Relaxed crystal structures

BaO2 (I4/mmm), relaxed in r2SCAN0:
{"group": "I4/mmm", "cell": {"a": 3.793, "c": 6.818}, "sites": [["Ba", "2a", 0, 0, 0], ["O", "4e", 0, 0, 0.3933]]}
